Relaxed crystal structures

Ba4Sn11RuO16 (P1), relaxed in r2SCAN:
{"group": "P1", "cell": {"a": 12.317, "b": 7.649, "c": 7.759, "alpha": 121.33, "beta": 91.18, "gamma": 89.45}, "sites": [["Ba", "1a", 0.125, 0.3333, 0.6667], ["Ba", "1a", 0.3704, 0.6581, 0.3676], ["Ba", "1a", 0.6191, 0.3353, 0.7033], ["Ba", "1a", 0.8691, 0.6584, 0.3765], ["Ru", "1a", 0.1178, 0.3639, 0.1106], ["Sn", "1a", 0.121, 0.8219, 0.6785], ["Sn", "1a", 0.1175, 0.8268, 0.2011], ["Sn", "1a", 0.3719, 0.1512, 0.3689], ["Sn", "1a", 0.3724, 0.6597, 0.8498], ["Sn", "1a", 0.3773, 0.1748, 0.8543], ["Sn", "1a", 0.6212, 0.3302, 0.1838], ["Sn", "1a", 0.6228, 0.8113, 0.6911], ["Sn", "1a", 0.6214, 0.8302, 0.2253], ["Sn", "1a", 0.8666, 0.1612, 0.39], ["Sn", "1a", 0.8761, 0.6609, 0.8586], ["Sn", "1a", 0.8623, 0.1658, 0.8633], ["O", "1a", 0.1187, 0.6571, 0.3479], ["O", "1a", 0.3675, 0.3333, 0.6941], ["O", "1a", -0.0347, 0.3339, 0.1047], ["O", "1a", 0.246, 0.6302, 0.6531], ["O", "1a", -0.0024, -0.004, 0.4059], ["O", "1a", 0.2659, 0.3815, 0.0455], ["O", "1a", -0.0025, 0.6309, 0.6588], ["O", "1a", 0.2451, -0.0081, 0.3995], ["O", "1a", 0.6234, 0.6572, 0.3706], ["O", "1a", 0.8878, 0.3372, 0.7195], ["O", "1a", 0.5, 0.3759, 0.0233], ["O", "1a", 0.7471, 0.6109, 0.6615], ["O", "1a", 0.4955, -0.0062, 0.4172], ["O", "1a", 0.7401, 0.3698, 0.0223], ["O", "1a", 0.4966, 0.6155, 0.6536], ["O", "1a", 0.7442, 0.0015, 0.4329]]}

Ba4Sn11NbO16 (Pm), relaxed in r2SCAN:
{"group": "Pm", "cell": {"a": 7.5, "b": 12.189, "c": 7.681, "beta": 117.4}, "sites": [["Ba", "1a", 0, 0, 0], ["Ba", "1b", 0.0123, 0.5, 0.0241], ["Ba", "2c", 0.6707, 0.2589, 0.3467], ["Sn", "1a", 0.5036, 0, 0.0307], ["Sn", "1a", 0.5124, 0, 0.52], ["Sn", "1a", 0.9812, 0, 0.48], ["Sn", "1b", 0.1041, 0.5, 0.5266], ["Sn", "1b", 0.5048, 0.5, 0.0313], ["Sn", "2c", 0.1508, 0.2484, 0.3125], ["Sn", "2c", 0.1791, 0.249, 0.8512], ["Sn", "2c", 0.6748, 0.2368, 0.8537], ["Nb", "1b", 0.5401, 0.5, 0.5528], ["O", "1a", 0.6591, 0, 0.3413], ["O", "1b", 0.6024, 0.5, 0.3413], ["O", "2c", 0.3277, 0.1247, 0.0523], ["O", "2c", 0.3307, 0.3729, 0.0439], ["O", "2c", 0.6555, 0.3639, 0.6634], ["O", "2c", 0.7131, 0.1235, 0.6767], ["O", "2c", 0.9463, 0.1252, 0.2826], ["O", "2c", 0.9661, 0.3757, 0.3074], ["O", "2c", 0.9904, 0.2549, 0.994]]}

Ba4Sn11OsO16 (P1), relaxed in r2SCAN:
{"group": "P1", "cell": {"a": 12.263, "b": 7.661, "c": 7.674, "alpha": 119.48, "beta": 89.17, "gamma": 90.86}, "sites": [["Ba", "1a", 0.125, 0.3333, 0.6667], ["Ba", "1a", 0.3821, 0.6566, 0.3681], ["Ba", "1a", 0.6331, 0.3364, 0.7038], ["Ba", "1a", 0.8809, 0.6709, 0.3701], ["Os", "1a", 0.1405, 0.3979, 0.129], ["Sn", "1a", 0.1283, 0.8222, 0.678], ["Sn", "1a", 0.1295, 0.8494, 0.1987], ["Sn", "1a", 0.3839, 0.1628, 0.3904], ["Sn", "1a", 0.3733, 0.6521, 0.8517], ["Sn", "1a", 0.3907, 0.1598, 0.8608], ["Sn", "1a", 0.63, 0.3417, 0.1943], ["Sn", "1a", 0.6278, 0.8127, 0.6889], ["Sn", "1a", 0.6279, 0.8432, 0.2279], ["Sn", "1a", 0.8756, 0.1672, 0.3753], ["Sn", "1a", 0.8785, 0.6574, 0.852], ["Sn", "1a", 0.8779, 0.1896, 0.8741], ["O", "1a", 0.1138, 0.6753, 0.3476], ["O", "1a", 0.3624, 0.3322, 0.7161], ["O", "1a", -0.0093, 0.406, 0.0496], ["O", "1a", 0.2533, 0.627, 0.6478], ["O", "1a", 0.0044, 0.0113, 0.4011], ["O", "1a", 0.281, 0.3049, 0.0993], ["O", "1a", 0.0032, 0.6288, 0.6547], ["O", "1a", 0.2539, -0.007, 0.4024], ["O", "1a", 0.6254, 0.6617, 0.3684], ["O", "1a", 0.8791, 0.3361, 0.6976], ["O", "1a", 0.509, 0.3698, 0.0231], ["O", "1a", 0.7534, 0.6205, 0.6553], ["O", "1a", 0.5056, 0.0024, 0.4363], ["O", "1a", 0.7524, 0.3831, 0.0303], ["O", "1a", 0.5029, 0.6121, 0.6596], ["O", "1a", 0.7541, 0.0002, 0.4196]]}

Ba4Sn11RuO16 (P1), relaxed in HSEsol:
{"group": "P1", "cell": {"a": 12.181, "b": 7.506, "c": 7.682, "alpha": 122.06, "beta": 91.39, "gamma": 89.3}, "sites": [["Ba", "1a", 0.125, 0.3333, 0.6667], ["Ba", "1a", 0.3694, 0.6515, 0.3633], ["Ba", "1a", 0.6179, 0.3325, 0.7018], ["Ba", "1a", 0.8687, 0.6496, 0.3722], ["Ru", "1a", 0.1171, 0.3463, 0.0985], ["Sn", "1a", 0.1199, 0.824, 0.6774], ["Sn", "1a", 0.1164, 0.8163, 0.1971], ["Sn", "1a", 0.371, 0.1469, 0.3629], ["Sn", "1a", 0.3725, 0.6636, 0.8497], ["Sn", "1a", 0.3765, 0.1678, 0.8448], ["Sn", "1a", 0.6207, 0.3188, 0.1768], ["Sn", "1a", 0.6225, 0.811, 0.6893], ["Sn", "1a", 0.621, 0.8214, 0.2193], ["Sn", "1a", 0.8656, 0.1591, 0.3881], ["Sn", "1a", 0.8753, 0.6655, 0.8602], ["Sn", "1a", 0.8615, 0.1564, 0.8544], ["O", "1a", 0.1172, 0.6471, 0.3438], ["O", "1a", 0.3677, 0.332, 0.6907], ["O", "1a", -0.0349, 0.3167, 0.1005], ["O", "1a", 0.2451, 0.6308, 0.6523], ["O", "1a", -0.0026, -0.0076, 0.4037], ["O", "1a", 0.2636, 0.3773, 0.0348], ["O", "1a", -0.003, 0.6316, 0.659], ["O", "1a", 0.2442, -0.0128, 0.3958], ["O", "1a", 0.6233, 0.6514, 0.3677], ["O", "1a", 0.8888, 0.3371, 0.7212], ["O", "1a", 0.499, 0.3715, 0.0204], ["O", "1a", 0.7461, 0.607, 0.6596], ["O", "1a", 0.4946, -0.0115, 0.412], ["O", "1a", 0.7397, 0.3642, 0.0194], ["O", "1a", 0.4961, 0.6131, 0.6504], ["O", "1a", 0.7436, -0.0026, 0.4303]]}

Ba4Sn11OsO16 (P1), relaxed in HSEsol:
{"group": "P1", "cell": {"a": 12.192, "b": 7.489, "c": 7.722, "alpha": 122.98, "beta": 88.69, "gamma": 90.67}, "sites": [["Ba", "1a", 0.125, 0.3333, 0.6667], ["Ba", "1a", 0.3798, 0.6456, 0.3772], ["Ba", "1a", 0.6309, 0.3326, 0.7063], ["Ba", "1a", 0.8794, 0.6474, 0.3711], ["Os", "1a", 0.1323, 0.33, 0.0913], ["Sn", "1a", 0.1291, 0.8337, 0.6925], ["Sn", "1a", 0.1324, 0.8052, 0.1987], ["Sn", "1a", 0.3823, 0.1524, 0.3903], ["Sn", "1a", 0.3742, 0.6708, 0.8679], ["Sn", "1a", 0.3876, 0.1537, 0.8523], ["Sn", "1a", 0.6282, 0.3118, 0.1751], ["Sn", "1a", 0.6264, 0.8109, 0.6953], ["Sn", "1a", 0.6285, 0.8152, 0.2236], ["Sn", "1a", 0.8794, 0.1408, 0.3658], ["Sn", "1a", 0.8765, 0.668, 0.8585], ["Sn", "1a", 0.8716, 0.1649, 0.844], ["O", "1a", 0.1317, 0.6326, 0.3421], ["O", "1a", 0.3591, 0.3398, 0.7271], ["O", "1a", -0.016, 0.3728, 0.0416], ["O", "1a", 0.2518, 0.6405, 0.6697], ["O", "1a", 0.0047, -0.0216, 0.4002], ["O", "1a", 0.2852, 0.3048, 0.1035], ["O", "1a", 0.004, 0.6405, 0.6644], ["O", "1a", 0.252, -0.0177, 0.4082], ["O", "1a", 0.6261, 0.6483, 0.3735], ["O", "1a", 0.8838, 0.3336, 0.6968], ["O", "1a", 0.5087, 0.3635, 0.0234], ["O", "1a", 0.7528, 0.6128, 0.658], ["O", "1a", 0.5055, -0.005, 0.4344], ["O", "1a", 0.7493, 0.3701, 0.0232], ["O", "1a", 0.5027, 0.6064, 0.6648], ["O", "1a", 0.7547, -0.0131, 0.4178]]}

Ba4Sn11IrO16 (P1), relaxed in r2SCAN:
{"group": "P1", "cell": {"a": 12.2, "b": 7.513, "c": 7.948, "alpha": 121.16, "beta": 91.83, "gamma": 89.09}, "sites": [["Ba", "1a", 0.125, 0.3333, 0.6667], ["Ba", "1a", 0.3476, 0.6486, 0.371], ["Ba", "1a", 0.6164, 0.3295, 0.7005], ["Ba", "1a", 0.8884, 0.6589, 0.3907], ["Ir", "1a", 0.1154, 0.2985, 0.0581], ["Sn", "1a", 0.1197, 0.8939, 0.8451], ["Sn", "1a", 0.1144, 0.8286, 0.2008], ["Sn", "1a", 0.371, 0.1495, 0.37], ["Sn", "1a", 0.3787, 0.6673, 0.8543], ["Sn", "1a", 0.3775, 0.172, 0.8452], ["Sn", "1a", 0.6209, 0.3215, 0.1701], ["Sn", "1a", 0.6216, 0.8071, 0.6745], ["Sn", "1a", 0.6208, 0.8214, 0.2237], ["Sn", "1a", 0.8646, 0.1701, 0.402], ["Sn", "1a", 0.8681, 0.6654, 0.8719], ["Sn", "1a", 0.8579, 0.1584, 0.8588], ["O", "1a", 0.1117, 0.6051, 0.2698], ["O", "1a", 0.3667, 0.3344, 0.6875], ["O", "1a", -0.0412, 0.3159, 0.099], ["O", "1a", 0.2371, 0.6744, 0.6983], ["O", "1a", -0.0011, -0.006, 0.4052], ["O", "1a", 0.2614, 0.3764, 0.0182], ["O", "1a", -0.0003, 0.6729, 0.7065], ["O", "1a", 0.2416, -0.0133, 0.396], ["O", "1a", 0.6283, 0.6471, 0.3657], ["O", "1a", 0.8905, 0.3381, 0.7236], ["O", "1a", 0.4964, 0.3803, 0.0224], ["O", "1a", 0.7447, 0.607, 0.6667], ["O", "1a", 0.4923, -0.0167, 0.4118], ["O", "1a", 0.7362, 0.368, 0.0115], ["O", "1a", 0.4924, 0.6142, 0.645], ["O", "1a", 0.7439, 0.0012, 0.4315]]}

Ba4AuSn11O16 (P1), relaxed in r2SCAN:
{"group": "P1", "cell": {"a": 12.262, "b": 7.668, "c": 7.828, "alpha": 120.96, "beta": 87.78, "gamma": 91.04}, "sites": [["Ba", "1a", 0.125, 0.3333, 0.6667], ["Ba", "1a", 0.3805, 0.647, 0.3736], ["Ba", "1a", 0.6352, 0.3279, 0.7025], ["Ba", "1a", 0.8911, 0.65, 0.358], ["Au", "1a", 0.1394, 0.3205, 0.0674], ["Sn", "1a", 0.1338, 0.8204, 0.6879], ["Sn", "1a", 0.1404, 0.8271, 0.2152], ["Sn", "1a", 0.3922, 0.1714, 0.4036], ["Sn", "1a", 0.3783, 0.6582, 0.8626], ["Sn", "1a", 0.3909, 0.1574, 0.8662], ["Sn", "1a", 0.6329, 0.3244, 0.1807], ["Sn", "1a", 0.6302, 0.8035, 0.6815], ["Sn", "1a", 0.6319, 0.8241, 0.2238], ["Sn", "1a", 0.8793, 0.1488, 0.3632], ["Sn", "1a", 0.8758, 0.6542, 0.8445], ["Sn", "1a", 0.8789, 0.1747, 0.8484], ["O", "1a", 0.1388, 0.6876, 0.3835], ["O", "1a", 0.3654, 0.3376, 0.7303], ["O", "1a", -0.0093, 0.3887, 0.0166], ["O", "1a", 0.2567, 0.629, 0.6671], ["O", "1a", 0.0089, -0.0011, 0.3942], ["O", "1a", 0.2947, 0.3049, 0.1176], ["O", "1a", 0.0079, 0.6279, 0.6571], ["O", "1a", 0.2558, 0.0148, 0.4093], ["O", "1a", 0.627, 0.6485, 0.3652], ["O", "1a", 0.8778, 0.3281, 0.6835], ["O", "1a", 0.515, 0.3584, 0.0184], ["O", "1a", 0.7574, 0.6111, 0.6436], ["O", "1a", 0.5097, -0.0029, 0.434], ["O", "1a", 0.7555, 0.3721, 0.0213], ["O", "1a", 0.5071, 0.6044, 0.6627], ["O", "1a", 0.7593, -0.0178, 0.4083]]}

Ba4PdSn11O16 (Pm), relaxed in r2SCAN:
{"group": "Pm", "cell": {"a": 7.569, "b": 12.171, "c": 7.674, "beta": 118.8}, "sites": [["Ba", "1a", 0, 0, 0], ["Ba", "1b", 0.0185, 0.5, 0.0105], ["Ba", "2c", 0.3466, 0.2464, 0.6654], ["Pd", "1a", 0.5595, 0, 0.5549], ["Sn", "1a", 0.0172, 0, 0.494], ["Sn", "1a", 0.4892, 0, 0.9763], ["Sn", "1b", 0.029, 0.5, 0.505], ["Sn", "1b", 0.5022, 0.5, 0.9894], ["Sn", "1b", 0.5262, 0.5, 0.5245], ["Sn", "2c", 0.3374, 0.2482, 0.1558], ["Sn", "2c", 0.8542, 0.2529, 0.6929], ["Sn", "2c", 0.8602, 0.2528, 0.1791], ["O", "1a", 0.335, 0, 0.6629], ["O", "1b", 0.3484, 0.5, 0.6721], ["O", "2c", 0.0165, 0.254, 0.0108], ["O", "2c", 0.0518, 0.1239, 0.3314], ["O", "2c", 0.0653, 0.3749, 0.3421], ["O", "2c", 0.2929, 0.1236, 0.9558], ["O", "2c", 0.305, 0.3743, 0.9621], ["O", "2c", 0.683, 0.1352, 0.7342], ["O", "2c", 0.6852, 0.3768, 0.7233]]}

Ba3HfSn12O16 (Pm), relaxed in r2SCAN:
{"group": "Pm", "cell": {"a": 7.561, "b": 11.99, "c": 7.707, "beta": 115.51}, "sites": [["Ba", "1a", 0, 0, 0], ["Ba", "2c", 0.3255, 0.2547, 0.6325], ["Hf", "1b", 0.802, 0.5, 0.8126], ["Sn", "1a", 0.0174, 0, 0.4962], ["Sn", "1a", 0.4694, 0, 0.9417], ["Sn", "1a", 0.4709, 0, 0.4403], ["Sn", "1b", 0.4428, 0.5, 0.9486], ["Sn", "1b", 0.4822, 0.5, 0.3969], ["Sn", "1b", 0.976, 0.5, 0.4864], ["Sn", "2c", 0.288, 0.2593, 0.1307], ["Sn", "2c", 0.7924, 0.2567, 0.1182], ["Sn", "2c", 0.8173, 0.2298, 0.6735], ["O", "1a", 0.3327, 0, 0.6336], ["O", "1b", 0.2719, 0.5, 0.655], ["O", "2c", 0.0427, 0.1293, 0.6854], ["O", "2c", 0.2726, 0.1254, 0.2974], ["O", "2c", 0.2851, 0.3674, 0.3324], ["O", "2c", 0.6457, 0.1281, 0.9295], ["O", "2c", 0.6548, 0.3848, 0.9062], ["O", "2c", 0.9325, 0.3903, 0.6919], ["O", "2c", 0.9794, 0.236, 0.9824]]}

Ba4PtSn11O16 (Pm), relaxed in r2SCAN:
{"group": "Pm", "cell": {"a": 7.358, "b": 12.332, "c": 7.652, "beta": 114.88}, "sites": [["Ba", "1a", 0, 0, 0], ["Ba", "1b", 0.0403, 0.5, 0.0428], ["Ba", "2c", 0.7072, 0.2445, 0.4116], ["Pt", "1a", 0.3353, 0, 0.4356], ["Sn", "1a", 0.0542, 0, 0.5466], ["Sn", "1a", 0.5635, 0, 0.1114], ["Sn", "1b", 0.0193, 0.5, 0.5505], ["Sn", "1b", 0.4936, 0.5, 0.5229], ["Sn", "1b", 0.5602, 0.5, 0.0886], ["Sn", "2c", 0.1681, 0.2636, 0.3491], ["Sn", "2c", 0.2019, 0.2552, 0.8639], ["Sn", "2c", 0.718, 0.254, 0.9053], ["O", "1a", 0.755, 0, 0.3997], ["O", "1b", 0.7051, 0.5, 0.3975], ["O", "2c", 0.03, 0.123, 0.7097], ["O", "2c", 0.0475, 0.2393, 0.0426], ["O", "2c", 0.3527, 0.381, 0.3199], ["O", "2c", 0.3912, 0.1548, 0.4138], ["O", "2c", 0.7363, 0.1241, 0.0847], ["O", "2c", 0.7576, 0.3755, 0.1042], ["O", "2c", 0.9925, 0.375, 0.7215]]}
